Relaxed structures from a DFT study of AlMe2Cl adsorbed on bare GaAs(110)

They can include metastable forms and reference structures, such as a clean host or a free molecule. Learned potentials proposed many of the starting structures, and made any amorphous part.

A slab (AlAs30C2ClGa30H6), relaxed in r2SCAN+rVV10 with the first 24 atoms held:
70
Lattice="11.9803 0 0 0 11.2952 0 0 0 29" pbc="T T F"
As 1.997 1.584 5
As 5.99 1.583 5.001
As 9.984 1.584 5
As 1.997 7.231 5
As 5.99 7.231 5
As 9.984 7.231 5
Ga 0 0.397 5.671
Ga 3.993 0.396 5.671
Ga 7.987 0.396 5.671
Ga 0 6.044 5.671
Ga 3.993 6.044 5.671
Ga 7.987 6.044 5.671
Ga 1.996 2.787 7.159
Ga 5.99 2.787 7.159
Ga 9.984 2.787 7.159
As 0 4.211 7.239
As 3.993 4.21 7.239
As 7.987 4.21 7.239
Ga 1.997 8.434 7.158
Ga 5.99 8.434 7.159
Ga 9.984 8.434 7.158
As 0 9.858 7.238
As 3.994 9.858 7.238
As 7.987 9.858 7.238
Ga 11.967 0 9.228
As 1.995 1.418 9.217
As 5.993 1.435 9.236
As 9.976 1.435 9.235
Ga 3.999 5.648 9.235
Ga 7.987 5.636 9.242
Ga 0.001 5.654 9.229
As 2.001 7.083 9.23
As 5.996 7.075 9.23
As 9.981 7.077 9.231
Ga 4.004 11.292 9.23
Ga 7.982 11.286 9.237
Ga 2.009 2.853 11.213
As 4.001 4.248 11.228
As 11.974 4.239 11.229
As 0.003 9.842 11.207
As 4.003 9.828 11.205
As 7.979 9.834 11.218
Ga 5.974 2.797 11.305
Ga 9.988 2.802 11.299
As 7.981 4.214 11.252
Ga 2 8.407 11.324
Ga 5.989 8.384 11.331
Ga 9.978 8.418 11.312
Ga 4.122 0.33 12.782
Ga 11.893 0.348 12.783
Ga 7.998 0.367 12.777
Ga 7.959 6.053 12.833
Ga 11.976 6.037 12.873
Ga 3.949 5.879 13.045
As 2.025 1.46 13.275
As 6.034 1.585 13.482
As 9.969 1.591 13.476
As 5.958 7.216 13.487
As 9.963 7.24 13.475
As 1.986 7.261 13.465
H 0.007 4.104 14.215
Cl 3.907 4.327 14.935
C 0.46 4.145 15.217
Al 2.071 3.014 15.295
H 0.692 5.182 15.479
H 11.656 3.801 15.898
H 3.497 1.406 16.696
C 2.546 1.925 16.837
H 1.784 1.165 17.037
H 2.64 2.535 17.741

A slab (AlAs30C2ClGa30H6), relaxed in r2SCAN+rVV10 with the first 24 atoms held:
70
Lattice="11.9803 0 0 0 11.2952 0 0 0 29" pbc="T T F"
As 1.997 1.584 5
As 5.99 1.583 5.001
As 9.984 1.584 5
As 1.997 7.231 5
As 5.99 7.231 5
As 9.984 7.231 5
Ga 0 0.397 5.671
Ga 3.993 0.396 5.671
Ga 7.987 0.396 5.671
Ga 0 6.044 5.671
Ga 3.993 6.044 5.671
Ga 7.987 6.044 5.671
Ga 1.996 2.787 7.159
Ga 5.99 2.787 7.159
Ga 9.984 2.787 7.159
As 0 4.211 7.239
As 3.993 4.21 7.239
As 7.987 4.21 7.239
Ga 1.997 8.434 7.158
Ga 5.99 8.434 7.159
Ga 9.984 8.434 7.158
As 0 9.858 7.238
As 3.994 9.858 7.238
As 7.987 9.858 7.238
Ga 3.98 0.001 9.228
As 1.989 1.435 9.235
As 5.989 1.418 9.217
As 9.987 1.435 9.236
Ga 0 5.637 9.242
Ga 7.993 5.648 9.234
Ga 3.994 5.653 9.229
As 1.994 7.077 9.232
As 5.994 7.083 9.231
As 9.99 7.076 9.23
Ga 7.998 11.292 9.23
Ga 11.976 11.286 9.237
Ga 6.004 2.853 11.212
As 3.988 4.239 11.229
As 7.996 4.249 11.228
As 3.997 9.842 11.207
As 7.997 9.829 11.205
As 11.974 9.834 11.218
Ga 2.002 2.801 11.299
Ga 9.969 2.798 11.305
As 11.976 4.214 11.252
Ga 1.992 8.417 11.314
Ga 5.995 8.407 11.325
Ga 9.984 8.385 11.33
Ga 3.907 0.349 12.783
Ga 8.116 0.331 12.782
Ga 0.012 0.367 12.777
Ga 11.954 6.053 12.833
Ga 3.991 6.035 12.875
Ga 7.945 5.88 13.044
As 6.02 1.461 13.274
As 1.983 1.591 13.476
As 10.028 1.586 13.482
As 1.979 7.239 13.476
As 9.953 7.218 13.486
As 5.98 7.26 13.466
H 4.015 4.107 14.218
Cl 7.909 4.328 14.935
C 4.463 4.144 15.222
Al 6.075 3.015 15.295
H 4.691 5.18 15.491
H 3.676 3.794 15.897
H 7.501 1.404 16.691
C 6.553 1.927 16.838
H 5.79 1.172 17.045
H 6.658 2.539 17.739

A slab (AlAs30C2ClGa30H6), relaxed in r2SCAN+rVV10 with the first 24 atoms held:
70
Lattice="11.9803 0 0 0 11.2952 0 0 0 29" pbc="T T F"
As 1.997 1.584 5
As 5.99 1.583 5.001
As 9.984 1.584 5
As 1.997 7.231 5
As 5.99 7.231 5
As 9.984 7.231 5
Ga 0 0.397 5.671
Ga 3.993 0.396 5.671
Ga 7.987 0.396 5.671
Ga 0 6.044 5.671
Ga 3.993 6.044 5.671
Ga 7.987 6.044 5.671
Ga 1.996 2.787 7.159
Ga 5.99 2.787 7.159
Ga 9.984 2.787 7.159
As 0 4.211 7.239
As 3.993 4.21 7.239
As 7.987 4.21 7.239
Ga 1.997 8.434 7.158
Ga 5.99 8.434 7.159
Ga 9.984 8.434 7.158
As 0 9.858 7.238
As 3.994 9.858 7.238
As 7.987 9.858 7.238
Ga 7.974 0.001 9.228
As 1.999 1.435 9.236
As 5.982 1.435 9.235
As 9.982 1.418 9.217
Ga 0.006 5.649 9.235
Ga 3.993 5.636 9.242
Ga 7.988 5.653 9.228
As 2.003 7.076 9.23
As 5.987 7.077 9.232
As 9.987 7.083 9.231
Ga 0.011 11.292 9.23
Ga 3.989 11.286 9.237
Ga 9.996 2.853 11.212
As 0.008 4.248 11.228
As 7.981 4.239 11.228
As 0.01 9.828 11.205
As 3.986 9.834 11.218
As 7.99 9.842 11.207
Ga 1.981 2.797 11.305
Ga 5.995 2.801 11.299
As 3.988 4.214 11.252
Ga 1.996 8.384 11.331
Ga 5.985 8.418 11.313
Ga 9.987 8.407 11.324
Ga 0.129 0.329 12.782
Ga 7.9 0.349 12.783
Ga 4.005 0.367 12.777
Ga 3.965 6.053 12.833
Ga 7.982 6.037 12.873
Ga 11.936 5.879 13.044
As 10.013 1.46 13.274
As 2.041 1.585 13.482
As 5.975 1.591 13.476
As 1.964 7.217 13.486
As 5.97 7.239 13.475
As 9.972 7.261 13.466
H 8.004 4.108 14.213
Cl 11.895 4.329 14.936
C 8.448 4.143 15.219
Al 10.06 3.013 15.295
H 8.679 5.179 15.487
H 7.66 3.796 15.893
H 11.487 1.403 16.689
C 10.538 1.925 16.836
H 9.777 1.167 17.043
H 10.642 2.536 17.738

A slab (AlAs30C2ClGa30H6), relaxed in r2SCAN+rVV10 with the first 24 atoms held:
70
Lattice="11.9803 0 0 0 11.2952 0 0 0 29" pbc="T T F"
As 1.997 1.584 5
As 5.99 1.583 5.001
As 9.984 1.584 5
As 1.997 7.231 5
As 5.99 7.231 5
As 9.984 7.231 5
Ga 0 0.397 5.671
Ga 3.993 0.396 5.671
Ga 7.987 0.396 5.671
Ga 0 6.044 5.671
Ga 3.993 6.044 5.671
Ga 7.987 6.044 5.671
Ga 1.996 2.787 7.159
Ga 5.99 2.787 7.159
Ga 9.984 2.787 7.159
As 0 4.211 7.239
As 3.993 4.21 7.239
As 7.987 4.21 7.239
Ga 1.997 8.434 7.158
Ga 5.99 8.434 7.159
Ga 9.984 8.434 7.158
As 0 9.858 7.238
As 3.994 9.858 7.238
As 7.987 9.858 7.238
As 1.992 1.424 9.23
As 5.991 1.414 9.219
As 9.985 1.426 9.233
Ga 0.001 5.638 9.235
Ga 3.981 5.666 9.215
Ga 8.001 5.656 9.225
As 1.986 7.087 9.228
As 5.994 7.077 9.232
As 9.996 7.084 9.231
Ga 3.984 11.283 9.245
Ga 7.998 11.279 9.248
Ga 11.979 11.283 9.241
Ga 5.967 2.91 11.163
As 3.941 4.231 11.202
As 8.014 4.223 11.218
As 11.976 4.196 11.223
As 7.992 9.85 11.231
As 0.006 9.862 11.249
As 4.003 9.855 11.226
Ga 1.983 2.754 11.312
Ga 9.99 2.755 11.318
Ga 2.005 8.437 11.302
Ga 5.993 8.428 11.307
Ga 9.986 8.434 11.307
Ga 0.022 0.399 12.833
Ga 3.982 6.042 12.787
Ga 7.985 6.048 12.796
Ga 11.964 6.031 12.786
Ga 3.992 0.227 12.989
Ga 8.045 0.253 12.957
As 6.028 1.619 13.241
As 2.027 1.587 13.472
As 10.005 1.587 13.481
As 1.982 7.217 13.458
As 5.977 7.211 13.468
As 9.982 7.23 13.47
H 3.552 9.687 14.292
C 4.054 10.323 15.03
Cl 7.511 10.345 15.085
Al 5.64 0.284 15.29
H 4.642 9.562 15.573
H 3.279 10.708 15.695
C 5.524 1.177 17.002
H 4.649 1.832 17.043
H 6.407 1.792 17.188
H 5.438 0.461 17.824
